Relaxed structures: In0.25Ga0.75As0.75Sb0.25/Al0.5625Ga0.4375As0.25Sb0.75 on InP(001)

Each layer is strained to the substrate's lattice, and an alloy is one quasirandom cell.

A superlattice of the two layers (Al13As23Ga31In4Sb25), relaxed in r2SCAN:
96
Lattice="8.3226 0 0 0 8.3226 0 0 0 36.0222" pbc="T T T"
Ga 0.004 4.181 0.715
Ga 4.147 4.178 0.69
Ga 4.254 8.313 0.673
Ga 8.223 8.296 0.775
As 2.095 4.184 2.123
As 6.218 4.18 2.07
Sb 2.133 8.297 2.175
As 6.18 8.303 2.177
Ga 6.15 2.127 3.474
Ga 6.151 6.191 3.541
Ga 2.177 2.186 3.575
Ga 2.174 6.133 3.653
Sb 8.292 2.061 4.976
As 4.194 2.208 4.975
As 4.196 6.096 5.064
Sb 8.288 6.28 5.08
In 4.237 0.026 6.454
Ga 8.21 0.057 6.622
Ga 4.193 4.106 6.571
In 0.004 4.121 6.775
Sb 2.015 0.082 8.113
As 6.279 0.104 8.116
As 2.233 4.062 8.135
As 6.111 4.063 8.122
Ga 6.223 2.106 9.59
In 6.23 6.228 9.581
Ga 2.109 2.159 9.686
In 2.101 6.151 9.703
As 4.2 2.101 11.039
As 8.292 2.14 11.034
As 4.209 6.223 11.213
As 8.284 6.194 11.209
Ga 4.25 0.043 12.414
Ga 8.228 0.043 12.43
Ga 4.195 4.122 12.52
Ga 8.292 4.125 12.579
Sb 2.101 0.031 13.87
As 6.213 0.029 13.876
As 2.121 4.134 13.916
As 6.206 4.134 13.962
Ga 6.157 2.054 15.326
Ga 2.181 6.175 15.322
Ga 6.154 6.27 15.275
Ga 2.177 2.152 15.384
As 4.179 2.061 16.819
Sb 8.316 2.06 16.834
As 4.174 6.269 16.773
Sb 8.321 6.271 16.782
Al 4.174 4.181 18.119
Al 8.31 4.182 18.328
Ga 4.155 8.314 18.262
Al 0.01 8.31 18.445
As 6.203 8.305 19.737
Sb 2.137 4.174 19.808
Sb 6.18 4.182 19.802
As 2.123 8.316 19.761
Al 6.21 1.959 21.209
Ga 2.123 1.962 21.259
Ga 2.106 6.367 21.281
Ga 6.216 6.355 21.258
Sb 8.31 2.022 22.788
Sb 8.307 6.305 22.843
Sb 4.183 2.024 22.865
Sb 4.176 6.306 22.872
Al 8.322 4.137 24.357
Ga 4.158 4.165 24.362
Ga 4.238 0.004 24.508
Al 8.21 0.033 24.505
Sb 2.084 0.027 25.976
As 6.218 0.038 25.973
Sb 2.096 4.135 25.976
Sb 6.224 4.141 25.966
Al 6.234 6.369 27.408
Al 6.14 1.969 27.517
Ga 2.083 6.261 27.505
Al 2.2 2.057 27.622
Sb 8.305 2.015 29.047
Sb 4.176 6.276 29.05
Sb 8.303 6.313 29.041
As 4.194 2.002 29.07
Al 4.174 4.039 30.455
Al 8.312 4.164 30.521
Al 0.005 0.006 30.75
Ga 4.158 0.056 30.654
As 2.097 0.029 32.103
As 6.227 0.011 32.094
Sb 2.094 4.14 32.079
Sb 6.229 4.146 32.071
Ga 6.227 6.32 33.536
Ga 2.071 1.986 33.612
Al 6.253 1.985 33.567
Ga 2.094 6.345 33.55
Sb 4.171 6.261 35.122
Sb 8.31 6.276 35.132
Sb 8.309 2.043 35.206
Sb 4.175 2.071 35.154
